Relaxed structures: Aea2 Si2CN4(100) on I-42d AgInTe2(001)

4 cells of Si2CN4(100) on 3 of AgInTe2(001), with [001] along [110]; the film is strained by −1.1% and −5.0% in the plane and +1.8% along its normal. The learned potential PET-MAD placed the film on the substrate, for up to three pairs of terminations. DFT then relaxed up to 6 Å on each side of the interface, with the rest of the substrate held and the rest of the film rigid, and the same atoms of each slab alone.

The interface (21 Ag, 28 C, 21 In, 112 N, 56 Si and 42 Te atoms), relaxed in r2SCAN+rVV10:
280
Lattice="6.4964 6.4964 0 -12.9928 6.4964 0 0 0 56" pbc="T T F"
Te -8.398 5.431 7.088
Te -1.902 5.431 7.088
Te 4.595 5.431 7.088
Ag -2.347 3.596 8.952
Ag -8.843 10.092 8.952
Ag -2.347 10.092 8.952
In -7.005 6.089 9.249
In -0.509 6.089 9.249
In 5.988 6.089 9.249
Te -4.85 4.731 10.393
Te 1.646 4.731 10.393
Te -4.85 11.228 10.393
Te -1.735 1.645 10.711
Te -8.231 8.142 10.711
Te -1.735 8.142 10.711
In -6.45 3.262 12.181
In 0.046 3.262 12.181
Ag -9.93 6.338 12.15
Ag -3.434 6.338 12.15
Ag 3.062 6.338 12.15
In -6.45 9.759 12.181
Te -8.12 4.9 13.745
Te -1.624 4.9 13.745
Te 4.872 4.9 13.745
Te -11.369 8.093 13.745
Te -4.872 8.093 13.745
Te 1.624 8.093 13.745
Ag 0 0 15.332
In -3.248 3.248 15.332
In 3.248 3.248 15.332
Ag -6.496 6.496 15.332
Ag 0 6.496 15.332
In -3.248 9.745 15.332
Te -1.596 1.624 16.918
Te -4.9 4.872 16.918
Te 1.596 4.872 16.918
Te -8.093 8.12 16.918
Te -1.596 8.12 16.918
Te -4.9 11.369 16.918
Ag -6.496 3.248 18.504
Ag 0 3.248 18.504
In -9.745 6.496 18.504
In -3.248 6.496 18.504
In 3.248 6.496 18.504
Ag -6.496 9.745 18.504
Te 1.624 1.652 20.091
Te -8.12 4.845 20.091
Te -1.624 4.845 20.091
Te -4.872 8.148 20.091
Te 1.624 8.148 20.091
Te -8.12 11.341 20.091
In 0 0 21.677
Ag -3.248 3.248 21.677
Ag 3.248 3.248 21.677
In -6.496 6.496 21.677
In 0 6.496 21.677
Ag -3.248 9.745 21.677
Te -1.652 1.624 23.263
Te -4.845 4.872 23.263
Te 1.652 4.872 23.263
Te -8.148 8.12 23.263
Te -1.652 8.12 23.263
Te -4.845 11.369 23.263
In 0.146 9.577 24.759
In -6.628 9.846 24.827
In 0.011 3.245 24.933
Ag -2.985 6.24 24.897
Ag 3.221 6.482 24.897
Ag -9.983 6.645 24.93
Te -7.895 5.02 26.061
Te -5.034 7.889 26.256
Te 2.015 8.522 26.487
Te 1.991 2.09 26.605
Te 4.912 4.971 26.584
Te -1.451 4.874 26.748
In -3.399 9.988 26.991
Ag -12.337 6.351 27.054
Ag 0.688 6.376 27.44
In -4.253 4.668 27.974
In -8.602 9.107 28.534
Ag -5.939 8.184 28.871
Te -4.74 10.959 29.162
Te 2.424 5.354 29.448
Te -6.995 5.164 29.683
N -2.262 8.627 30.696
N 1.264 2.187 30.926
N -1.956 1.498 30.989
N 1.037 5.002 30.981
N -5.272 7.969 31.025
Si -3.116 10.088 30.975
N -8.477 4.822 31.159
C -1.413 7.924 31.205
C -10.947 7.826 31.325
Si 0.462 3.522 31.419
Si 3.637 6.685 31.364
Si -6.012 6.573 31.53
N -3.536 3.752 31.633
N -10.19 6.98 31.661
N -0.592 7.171 31.674
N -6.935 10.132 31.677
C -7.728 11.01 31.9
C -4.274 4.612 32.047
Si -2.279 2.676 32.093
N 4.405 5.345 32.112
Si -5.568 9.191 32.128
Si -8.838 6.072 32.234
Si 0.746 6.267 32.178
N 2.227 7.057 32.346
N -4.159 10.156 32.338
N -0.859 3.633 32.398
N -5.052 5.464 32.431
N -7.45 6.989 32.432
N -2.63 2.201 33.747
N 0.473 5.57 33.748
N -9.262 5.537 33.803
N -5.877 8.687 33.767
Si -4.111 11.003 33.843
Si -0.875 4.543 33.886
Si -7.326 7.831 33.92
Si 2.423 7.833 33.882
N -2.326 5.364 34.019
N -5.566 11.855 34.006
N -8.68 8.817 34.174
N 1.069 8.794 34.171
C -3.029 6.268 34.403
C -9.563 9.607 34.368
C 0.209 9.603 34.393
C -6.28 12.754 34.373
N 2.489 3.852 34.528
N -7.197 3.864 34.604
N -0.541 0.623 34.73
N -3.773 7.123 34.781
Si -1.505 1.978 35.013
Si -8.061 5.259 35.004
Si 1.671 5.273 34.978
Si -4.746 8.478 35.026
N 2.611 6.673 35.141
N -3.87 9.919 35.148
N -0.622 3.427 35.151
N -7.148 6.678 35.168
N -2.242 1.794 36.562
N -8.739 5.043 36.562
N 1.006 5.043 36.562
N -5.49 8.291 36.562
Si 0.073 3.635 36.699
Si -6.423 6.883 36.699
Si 3.321 6.883 36.699
Si -3.175 10.132 36.699
N 0.848 2.195 37.098
N -5.648 5.443 37.098
N 4.096 5.443 37.098
N -2.4 8.691 37.098
C -4.692 4.738 37.251
C -11.188 7.986 37.251
C -1.443 7.986 37.251
C -7.94 11.234 37.251
N -3.773 3.987 37.377
N -10.269 7.235 37.377
N -0.524 7.235 37.377
N -7.021 10.484 37.377
Si -2.488 2.984 37.771
Si -8.984 6.232 37.771
Si 0.76 6.232 37.771
Si -5.736 9.48 37.771
N -1.093 3.928 37.915
N -7.589 7.176 37.915
N 2.156 7.176 37.915
N -4.341 10.424 37.915
N -2.717 2.294 39.317
N -9.213 5.542 39.317
N 0.532 5.542 39.317
N -5.965 8.79 39.317
Si -0.868 4.607 39.466
Si -7.365 7.855 39.466
Si 2.38 7.855 39.466
Si -4.117 11.104 39.466
N -2.149 5.614 39.856
N -8.646 8.862 39.856
N 1.099 8.862 39.856
N -5.398 12.11 39.856
C -3.075 6.363 39.983
C -9.571 9.611 39.983
C 0.173 9.611 39.983
C -6.323 12.859 39.983
N -0.796 0.575 40.145
N -7.292 3.823 40.145
N 2.453 3.823 40.145
N -4.044 7.071 40.145
Si -1.556 2.023 40.542
Si -8.053 5.271 40.542
Si 1.692 5.271 40.542
Si -4.805 8.519 40.542
N -0.611 3.424 40.677
N -7.108 6.672 40.677
N 2.637 6.672 40.677
N -3.859 9.921 40.677
N -2.242 1.794 42.104
N -8.739 5.043 42.104
N 1.006 5.043 42.104
N -5.49 8.291 42.104
Si 0.073 3.635 42.242
Si -6.423 6.883 42.242
Si 3.321 6.883 42.242
Si -3.175 10.132 42.242
N 0.848 2.195 42.641
N -5.648 5.443 42.641
N 4.096 5.443 42.641
N -2.4 8.691 42.641
C -4.692 4.738 42.794
C -11.188 7.986 42.794
C -1.443 7.986 42.794
C -7.94 11.234 42.794
N -3.773 3.987 42.92
N -10.269 7.235 42.92
N -0.524 7.235 42.92
N -7.021 10.484 42.92
Si -2.488 2.984 43.314
Si -8.984 6.232 43.314
Si 0.76 6.232 43.314
Si -5.736 9.48 43.314
N -1.093 3.928 43.458
N -7.589 7.176 43.458
N 2.156 7.176 43.458
N -4.341 10.424 43.458
N -2.709 2.274 44.849
N -9.205 5.522 44.849
N 0.539 5.522 44.849
N -5.957 8.77 44.849
Si -0.905 4.645 45.001
Si -7.402 7.893 45.001
Si 2.343 7.893 45.001
Si -4.153 11.142 45.001
N -2.269 5.604 45.32
N -8.765 8.852 45.32
N 0.979 8.852 45.32
N -5.517 12.1 45.32
C -6.331 3.166 45.674
C -12.827 6.414 45.674
C -3.083 6.414 45.674
C -9.579 9.662 45.674
N -0.693 0.677 46.041
N -7.19 3.925 46.041
N 2.555 3.925 46.041
N -3.942 7.174 46.041
Si -1.61 2.089 46.151
Si -8.106 5.337 46.151
Si 1.639 5.337 46.151
Si -4.858 8.585 46.151
N -0.689 3.51 46.268
N -7.186 6.758 46.268
N 2.559 6.758 46.268
N -3.937 10.006 46.268
N -2.541 2.089 47.606
N -9.038 5.337 47.606
N 0.707 5.337 47.606
N -5.789 8.585 47.606
Si -0.285 3.984 47.912
Si -6.781 7.232 47.912
Si 2.963 7.232 47.912
Si -3.533 10.481 47.912
N -4.398 4.057 48.292
N -10.894 7.305 48.292
N -1.149 7.305 48.292
N -7.646 10.553 48.292
C 1.422 1.816 48.425
Si -2.816 3.565 48.369
C -5.075 5.064 48.425
C 4.67 5.064 48.425
Si -9.312 6.813 48.369
Si 0.432 6.813 48.369
C -1.826 8.312 48.425
Si -6.064 10.061 48.369
N 0.673 2.727 48.561
N -5.824 5.975 48.561
N 3.921 5.975 48.561
N -2.576 9.223 48.561
N -1.553 4.399 48.903
N -8.049 7.647 48.903
N 1.695 7.647 48.903
N -4.801 10.896 48.903

The strained slab of Aea2 Si2CN4(100) alone (28 C, 112 N and 56 Si atoms), relaxed in r2SCAN+rVV10:
196
Lattice="6.4964 6.4964 0 -12.9928 6.4964 0 0 0 32" pbc="T T F"
N 1.156 2.221 6.985
N -2.093 8.717 6.985
N -8.561 5.084 7.085
N 1.183 5.085 7.085
N -1.871 1.382 7.233
N -5.12 7.879 7.233
C -10.982 7.976 7.445
C -1.238 7.977 7.445
Si 0.525 3.675 7.466
Si -2.724 10.172 7.466
N -3.506 3.666 7.655
C -4.456 4.384 7.729
Si -5.999 6.631 7.735
Si 3.745 6.63 7.735
N -6.755 10.163 7.655
C -7.704 10.88 7.728
N -5.484 5.051 7.793
N 4.26 5.051 7.792
N -10.167 7.234 7.892
N -0.422 7.235 7.892
Si -2.21 2.674 8.227
Si -5.459 9.17 8.227
Si -8.879 6.192 8.289
Si 0.866 6.193 8.289
N -0.827 3.658 8.482
N -4.075 10.154 8.482
N -7.423 7.025 8.572
N 2.321 7.025 8.572
N -2.614 2.277 9.89
N -9.247 5.598 9.898
N 0.498 5.598 9.898
N -5.863 8.774 9.89
Si -0.838 4.558 9.977
Si -4.086 11.055 9.977
N -2.307 5.38 10.117
Si -7.295 7.894 10.055
Si 2.45 7.894 10.055
N -5.556 11.876 10.117
N -8.645 8.859 10.309
N 1.1 8.859 10.309
C -6.271 3.164 10.498
C -3.029 6.278 10.468
C -9.52 9.66 10.498
C -6.277 12.775 10.468
N -7.194 3.92 10.658
N 2.55 3.92 10.658
N -0.564 0.632 10.799
N -3.812 7.129 10.799
Si -1.471 2.019 11.134
Si -8.053 5.315 11.103
Si 1.692 5.315 11.102
Si -4.719 8.515 11.134
N -0.581 3.454 11.268
N -7.11 6.717 11.284
N 2.635 6.717 11.284
N -3.829 9.951 11.268
N -2.197 1.818 12.682
N -8.693 5.066 12.682
N 1.051 5.066 12.682
N -5.445 8.314 12.682
Si 0.119 3.659 12.819
Si -6.378 6.907 12.819
Si 3.367 6.907 12.819
Si -3.129 10.155 12.819
N 0.893 2.218 13.218
N -5.603 5.466 13.218
N 4.142 5.466 13.218
N -2.355 8.714 13.218
C -4.646 4.761 13.371
C -11.143 8.01 13.371
C -1.398 8.01 13.371
C -7.894 11.258 13.371
N -3.727 4.011 13.497
N -10.223 7.259 13.497
N -0.479 7.259 13.497
N -6.975 10.507 13.497
Si -2.442 3.007 13.891
Si -8.939 6.255 13.891
Si 0.806 6.255 13.891
Si -5.691 9.503 13.891
N -1.047 3.951 14.035
N -7.543 7.199 14.035
N 2.201 7.199 14.035
N -4.295 10.447 14.035
N -2.671 2.317 15.437
N -9.168 5.565 15.437
N 0.577 5.565 15.437
N -5.919 8.813 15.437
Si -0.823 4.63 15.586
Si -7.319 7.879 15.586
Si 2.425 7.879 15.586
Si -4.071 11.127 15.586
N -2.104 5.637 15.976
N -8.6 8.885 15.976
N 1.144 8.885 15.976
N -5.352 12.133 15.976
C -3.029 6.386 16.103
C -9.526 9.634 16.103
C 0.219 9.634 16.103
C -6.278 12.882 16.103
N -0.75 0.598 16.265
N -7.246 3.846 16.265
N 2.498 3.846 16.265
N -3.998 7.094 16.265
Si -1.511 2.046 16.662
Si -8.007 5.294 16.662
Si 1.737 5.294 16.662
Si -4.759 8.542 16.662
N -0.566 3.447 16.797
N -7.062 6.696 16.797
N 2.682 6.696 16.797
N -3.814 9.944 16.797
N -2.197 1.818 18.224
N -8.693 5.066 18.224
N 1.051 5.066 18.224
N -5.445 8.314 18.224
Si 0.119 3.659 18.362
Si -6.378 6.907 18.362
Si 3.367 6.907 18.362
Si -3.129 10.155 18.362
N 0.893 2.218 18.761
N -5.603 5.466 18.761
N 4.142 5.466 18.761
N -2.355 8.714 18.761
C -4.646 4.761 18.913
C -11.143 8.01 18.913
C -1.398 8.01 18.913
C -7.894 11.258 18.913
N -3.727 4.011 19.04
N -10.223 7.259 19.04
N -0.479 7.259 19.04
N -6.975 10.507 19.04
Si -2.442 3.007 19.434
Si -8.939 6.255 19.434
Si 0.806 6.255 19.434
Si -5.691 9.503 19.434
N -1.047 3.951 19.578
N -7.543 7.199 19.578
N 2.201 7.199 19.578
N -4.295 10.447 19.578
N -2.663 2.297 20.969
N -9.16 5.545 20.969
N 0.585 5.545 20.969
N -5.912 8.793 20.969
Si -0.86 4.668 21.122
Si -7.356 7.917 21.122
Si 2.389 7.917 21.122
Si -4.108 11.165 21.122
N -2.223 5.627 21.44
N -8.72 8.875 21.44
N 1.025 8.875 21.44
N -5.472 12.123 21.44
C -6.285 3.189 21.794
C -12.782 6.437 21.794
C -3.037 6.437 21.794
C -9.534 9.686 21.794
N -0.648 0.701 22.162
N -7.144 3.949 22.162
N 2.6 3.949 22.162
N -3.896 7.197 22.162
Si -1.564 2.112 22.271
Si -8.061 5.36 22.271
Si 1.684 5.36 22.271
Si -4.812 8.608 22.271
N -0.644 3.533 22.388
N -7.14 6.781 22.388
N 2.604 6.781 22.388
N -3.892 10.029 22.388
N -2.496 2.112 23.726
N -8.992 5.36 23.726
N 0.752 5.36 23.726
N -5.744 8.608 23.726
Si -0.239 4.008 24.032
Si -6.736 7.256 24.032
Si 3.009 7.256 24.032
Si -3.488 10.504 24.032
N -4.352 4.08 24.412
N -10.848 7.328 24.412
N -1.104 7.328 24.412
N -7.6 10.577 24.412
C 1.467 1.839 24.544
Si -2.771 3.588 24.489
C -5.029 5.087 24.544
C 4.716 5.087 24.544
Si -9.267 6.837 24.489
Si 0.478 6.836 24.489
C -1.781 8.336 24.544
Si -6.019 10.085 24.489
N 0.718 2.75 24.681
N -5.778 5.998 24.681
N 3.966 5.998 24.681
N -2.53 9.247 24.681
N -1.507 4.423 25.023
N -8.004 7.671 25.023
N 1.741 7.671 25.023
N -4.756 10.919 25.023
